Relaxed structures: R-3m CuInO2(01-12) on P63mc CdBr2(0001) [4H polytype]

2 cells of CuInO2(01-12) on 3 of CdBr2(0001), with [20-2-1] along [1-100]; the film is strained by +4.7% and −1.8% in the plane and −0.7% along its normal. The learned potential PET-MAD placed the film on the substrate, for up to three pairs of terminations. DFT then relaxed up to 6 Å on each side of the interface, with the rest of the substrate held and the rest of the film rigid, and the same atoms of each slab alone.

The interface (24 Br, 12 Cd, 18 Cu, 18 In and 36 O atoms), relaxed in r2SCAN+rVV10:
108
Lattice="0 6.9108 0 -5.9849 -3.4554 0 0 0 60.48" pbc="T T F"
Br -3.99 2.3 6.768
Br 0 2.299 6.768
Br -1.995 5.755 6.768
Cd -5.984 1.148 8.328
Cd -1.994 1.148 8.328
Cd -3.989 4.603 8.328
Br -3.99 -0.004 9.889
Br -1.995 3.451 9.889
Br 0 6.907 9.889
Br -3.99 -2.304 13.032
Br -1.995 1.152 13.032
Br 0 4.607 13.032
Cd -1.995 -1.152 14.602
Cd -3.99 2.304 14.602
Cd 0 2.304 14.602
Br -3.99 0 16.173
Br 0 0 16.173
Br -1.995 3.455 16.173
Br -1.995 -1.152 19.338
Br -3.99 2.304 19.338
Br 0 2.304 19.338
Cd -3.99 -2.304 20.909
Cd -1.995 1.152 20.909
Cd 0 4.607 20.909
Br -3.99 0 22.479
Br 0 0 22.479
Br -1.995 3.455 22.479
Br -2.022 1.159 25.594
Br -4.049 4.563 25.591
Br -0.096 4.556 25.577
Cd -2.04 -1.166 27.122
Cd -4.088 2.269 27.114
Cd -0.069 2.248 27.209
Br -4.06 -0.038 28.619
Br -2.103 3.44 28.748
Br -0.071 6.833 28.755
O -5.707 -0.766 31.213
O -2.7 0.969 31.227
Cu -4.847 -2.252 31.8
Cu -1.844 -0.519 31.81
In -4.742 1.03 31.793
In -1.764 2.788 31.767
O -3.963 3.118 32.222
O -0.953 4.853 32.224
O -4.657 0.88 33.912
O -1.667 2.613 33.895
Cu -0.802 1.114 34.45
In -3.799 2.849 34.385
In -0.806 4.577 34.386
Cu -3.793 -0.618 34.465
O -5.917 3.062 34.962
O -2.922 4.785 34.963
O -3.585 2.474 36.507
O -0.592 4.201 36.507
Cu -5.708 -0.746 37.08
Cu -2.716 0.982 37.08
In -5.711 2.706 37.076
In -2.718 4.433 37.076
O -4.844 -2.243 37.647
O -1.852 -0.515 37.647
O -5.52 2.37 39.2
O -2.527 4.098 39.2
In -4.653 -2.581 39.77
In -1.661 -0.854 39.77
Cu -4.651 0.878 39.774
Cu -1.659 2.606 39.774
O -3.787 -0.619 40.341
O -0.794 1.109 40.341
O -4.462 3.994 41.894
O -1.47 5.722 41.894
In -3.596 -0.957 42.464
In -0.604 0.77 42.464
Cu -3.594 2.502 42.467
Cu -0.601 4.23 42.467
O -5.722 -0.723 43.035
O -2.729 1.005 43.035
O -3.405 -1.293 44.588
O -0.413 0.435 44.588
In -5.531 -1.061 45.158
In -2.539 0.667 45.158
Cu -5.529 2.399 45.161
Cu -2.537 4.126 45.161
O -4.665 0.902 45.729
O -1.672 2.629 45.729
O -5.34 -1.396 47.282
O -2.348 0.331 47.282
In -4.474 0.563 47.851
In -1.481 2.291 47.851
Cu -4.472 4.023 47.855
Cu -1.479 5.75 47.855
O -3.607 2.526 48.422
O -0.615 4.253 48.422
O -4.257 0.192 49.954
O -1.265 1.92 49.954
Cu -3.383 -1.317 50.445
Cu -0.391 0.411 50.445
In -3.38 2.128 50.546
In -0.387 3.856 50.546
O -5.516 2.372 51.014
O -2.524 4.1 51.014
O -3.228 1.862 52.702
O -0.235 3.59 52.702
In -5.432 2.228 53.147
In -2.439 3.955 53.147
Cu -5.33 -1.403 53.15
Cu -2.337 0.325 53.15
O -4.47 4.017 53.742
O -1.477 5.744 53.742

The strained slab of R-3m CuInO2(01-12) alone (18 Cu, 18 In and 36 O atoms), relaxed in r2SCAN+rVV10:
72
Lattice="0 6.9108 0 -5.9849 -3.4554 0 0 0 35.84" pbc="T T F"
O -5.705 -0.79 6.647
O -2.712 0.938 6.647
Cu -4.845 -2.279 7.241
Cu -1.852 -0.551 7.241
In -4.742 0.999 7.242
In -1.75 2.727 7.242
O -3.955 3.093 7.676
O -0.963 4.821 7.676
O -4.66 0.86 9.365
O -1.668 2.587 9.365
In -3.802 2.83 9.841
In -0.81 4.558 9.841
Cu -3.797 -0.635 9.93
Cu -0.804 1.093 9.93
O -5.917 3.037 10.421
O -2.924 4.765 10.421
O -3.579 2.442 11.962
O -0.586 4.17 11.962
Cu -5.703 -0.778 12.535
Cu -2.71 0.95 12.535
In -5.705 2.674 12.531
In -2.712 4.402 12.531
O -4.838 -2.275 13.103
O -1.846 -0.547 13.103
O -5.514 2.338 14.656
O -2.522 4.066 14.656
In -4.648 -2.613 15.225
In -1.655 -0.885 15.225
Cu -4.645 0.847 15.229
Cu -1.653 2.574 15.229
O -3.781 -0.651 15.796
O -0.789 1.077 15.796
O -4.457 3.962 17.349
O -1.464 5.69 17.349
In -3.59 -0.989 17.919
In -0.598 0.739 17.919
Cu -3.588 2.471 17.923
Cu -0.596 4.198 17.923
O -5.716 -0.754 18.49
O -2.724 0.974 18.49
O -3.399 -1.324 20.043
O -0.407 0.403 20.043
In -5.525 -1.092 20.613
In -2.533 0.635 20.613
Cu -5.523 2.367 20.616
Cu -2.531 4.095 20.616
O -4.659 0.87 21.184
O -1.667 2.598 21.184
O -5.335 -1.428 22.737
O -2.342 0.3 22.737
In -4.468 0.532 23.307
In -1.476 2.259 23.307
Cu -4.466 3.991 23.31
Cu -1.474 5.719 23.31
O -3.602 2.494 23.878
O -0.609 4.222 23.878
O -4.252 0.16 25.409
O -1.259 1.888 25.409
Cu -3.378 -1.348 25.9
Cu -0.385 0.379 25.9
In -3.374 2.096 26.001
In -0.382 3.824 26.001
O -5.51 2.341 26.469
O -2.518 4.068 26.469
O -3.222 1.831 28.157
O -0.23 3.558 28.157
Cu -5.324 -1.435 28.605
Cu -2.332 0.293 28.605
In -5.426 2.196 28.602
In -2.433 3.924 28.602
O -4.464 3.985 29.197
O -1.472 5.713 29.197
